Relaxed crystal structures

InGa3As4 (P-43m), relaxed in r2SCAN+rVV10:
{"group": "P-43m", "cell": {"a": 5.757}, "sites": [["In", "1a", 0, 0, 0], ["Ga", "3c", 0, 0.5, 0.5], ["As", "4e", 0.2596, 0.2596, 0.2596]]}

LaInO (P4/nmm), relaxed in r2SCAN+rVV10:
{"group": "P4/nmm", "origin": 2, "cell": {"a": 4.067, "c": 8.532}, "sites": [["La", "2c", 0.25, 0.25, 0.1411], ["In", "2c", 0.25, 0.25, 0.5764], ["O", "2a", 0.75, 0.25, 0]]}

AgZnInSe3 (Cm), relaxed in r2SCAN+rVV10:
{"group": "Cm", "cell": {"a": 13.861, "b": 4.132, "c": 5.985, "beta": 115.6}, "sites": [["Ag", "2a", 0, 0, 0], ["Zn", "2a", 0.3405, 0, 0.3465], ["In", "2a", 0.6696, 0, 0.6629], ["Se", "2a", 0.1792, 0, 0.9424], ["Se", "2a", 0.496, 0, 0.2661], ["Se", "2a", 0.8344, 0, 0.5642]]}

AgZnInSe3 (I-42d), relaxed in r2SCAN+rVV10:
{"group": "I-42d", "cell": {"a": 5.91, "c": 35.369}, "sites": [["Zn", "4a", 0, 0, 0], ["Zn", "4b", 0, 0, 0.5], ["Ag", "8c", 0, 0, 0.1706], ["In", "8c", 0, 0, 0.3323], ["Se", "8d", 0.2456, 0.25, 0.125], ["Se", "16e", 0.7458, 0.2442, 0.0371]]}
